Relaxed crystal structures

PbGeO4 (I41/a), relaxed in r2SCAN+rVV10:
{"group": "I4_1/a", "origin": 2, "cell": {"a": 4.906, "c": 11.137}, "sites": [["Pb", "4b", 0, 0.25, 0.625], ["Ge", "4a", 0, 0.25, 0.125], ["O", "16f", 0.1754, 0.9919, 0.2057]]}

PbHfGe4O12 (C2/m), relaxed in r2SCAN+rVV10:
{"group": "I2/m", "cell": {"a": 4.897, "b": 8.482, "c": 9.071, "beta": 89.99}, "sites": [["Pb", "2a", 0, 0, 0], ["Hf", "2c", 0, 0, 0.5], ["Ge", "8j", 0.0013, 0.3334, 0.249], ["O", "4i", 0.3672, 0, 0.1359], ["O", "8j", 0.8175, 0.1835, 0.1353], ["O", "4i", 0.3488, 0, 0.6369], ["O", "8j", 0.8244, 0.1744, 0.6375]]}

PbGe4O10 (Pnnm), relaxed in r2SCAN+rVV10:
{"group": "Pnnm", "cell": {"a": 4.437, "b": 4.869, "c": 13.899}, "sites": [["Pb", "2a", 0, 0, 0], ["Ge", "4e", 0, 0, 0.3968], ["Ge", "4f", 0, 0.5, 0.2864], ["O", "4g", 0.2685, 0.3679, 0], ["O", "8h", 0.2803, 0.8217, 0.1136], ["O", "8h", 0.2616, 0.3265, 0.1986]]}

AlGe2VO8 (Cmmm), relaxed in r2SCAN+rVV10:
{"group": "Cmmm", "cell": {"a": 6.255, "b": 6.277, "c": 5.655}, "sites": [["Al", "2a", 0, 0, 0], ["Ge", "4l", 0, 0.5, 0.2466], ["V", "2d", 0, 0, 0.5], ["O", "4g", 0.3033, 0, 0], ["O", "4h", 0.3065, 0, 0.5], ["O", "8n", 0, 0.1945, 0.2569]]}

PbGe3O8 (P-3m1), relaxed in r2SCAN+rVV10:
{"group": "P-3m1", "cell": {"a": 5.715, "c": 4.553}, "sites": [["Pb", "1a", 0, 0, 0], ["Ge", "3f", 0.5, 0, 0.5], ["O", "6i", 0.1778, 0.8222, 0.2768], ["O", "2d", "1/3", "2/3", 0.7088]]}

PbGe6O14 (C2/m), relaxed in r2SCAN+rVV10:
{"group": "C2/m", "cell": {"a": 4.837, "b": 19.237, "c": 4.392, "beta": 89.86}, "sites": [["Pb", "2a", 0, 0, 0], ["Ge", "4h", 0, 0.4252, 0.5], ["Ge", "4h", 0, 0.1558, 0.5], ["Ge", "4g", 0, 0.2923, 0], ["O", "4i", 0.3679, 0, 0.2681], ["O", "8j", 0.8222, 0.0828, 0.2784], ["O", "8j", 0.3272, 0.1445, 0.2625], ["O", "8j", 0.8289, 0.219, 0.2315]]}

PbTiGe4O12 (P-31m), relaxed in r2SCAN+rVV10:
{"group": "P-31m", "cell": {"a": 4.872, "c": 8.833}, "sites": [["Pb", "1a", 0, 0, 0], ["Ti", "1b", 0, 0, 0.5], ["Ge", "4h", "1/3", "2/3", 0.2604], ["O", "6k", 0.3686, 0, 0.1419], ["O", "6k", 0.3373, 0, 0.6263]]}

PbGe5O12 (P-31m), relaxed in r2SCAN+rVV10:
{"group": "P-31m", "cell": {"a": 4.855, "c": 8.694}, "sites": [["Pb", "1a", 0, 0, 0], ["Ge", "1b", 0, 0, 0.5], ["Ge", "4h", "1/3", "2/3", 0.2647], ["O", "6k", 0.371, 0, 0.1437], ["O", "6k", 0.3314, 0, 0.6217]]}

PbHf2Ge9O24 (P-31m), relaxed in r2SCAN:
{"group": "P-31m", "cell": {"a": 4.86, "c": 17.833}, "sites": [["Pb", "1a", 0, 0, 0], ["Hf", "2e", 0, 0, 0.2579], ["Ge", "1b", 0, 0, 0.5], ["Ge", "4h", "1/3", "2/3", 0.1303], ["Ge", "4h", "1/3", "2/3", 0.3846], ["O", "6k", 0.3653, 0, 0.0717], ["O", "6k", 0.6511, 0, 0.1881], ["O", "6k", 0.3566, 0, 0.3262], ["O", "6k", 0.6669, 0, 0.4405]]}

Pb2Hf2Ge11O30 (P-31m), relaxed in r2SCAN+rVV10:
{"group": "P-31m", "cell": {"a": 4.872, "c": 22.297}, "sites": [["Ge", "1a", 0, 0, 0], ["Pb", "2e", 0, 0, 0.194], ["Hf", "2e", 0, 0, 0.3989], ["Ge", "4h", "1/3", "2/3", 0.0915], ["Ge", "4h", "1/3", "2/3", 0.2977], ["Ge", "2d", "1/3", "2/3", 0.5], ["O", "6k", 0.331, 0, 0.0474], ["O", "6k", 0.6276, 0, 0.1386], ["O", "6k", 0.3645, 0, 0.2511], ["O", "6k", 0.6498, 0, 0.3438], ["O", "6k", 0.352, 0, 0.4537]]}

Pb2Hf2Ge11O30 (C2/m), relaxed in r2SCAN+rVV10:
{"group": "C2/m", "cell": {"a": 4.84, "b": 42.175, "c": 4.485, "beta": 90.35}, "sites": [["Ge", "2a", 0, 0, 0], ["Hf", "4h", 0, 0.4627, 0.5], ["Ge", "4g", 0, 0.0676, 0], ["Ge", "4g", 0, 0.3973, 0], ["Pb", "4h", 0, 0.1371, 0.5], ["Ge", "4g", 0, 0.3294, 0], ["Ge", "4g", 0, 0.2076, 0], ["Ge", "4h", 0, 0.2693, 0.5], ["O", "4i", 0.3154, 0, 0.2719], ["O", "8j", 0.8441, 0.034, 0.2166], ["O", "8j", 0.3207, 0.0715, 0.2287], ["O", "8j", 0.8199, 0.0991, 0.2291], ["O", "8j", 0.3664, 0.1367, 0.2282], ["O", "8j", 0.8226, 0.1744, 0.2193], ["O", "8j", 0.3272, 0.2022, 0.2357], ["O", "8j", 0.8285, 0.236, 0.2706]]}
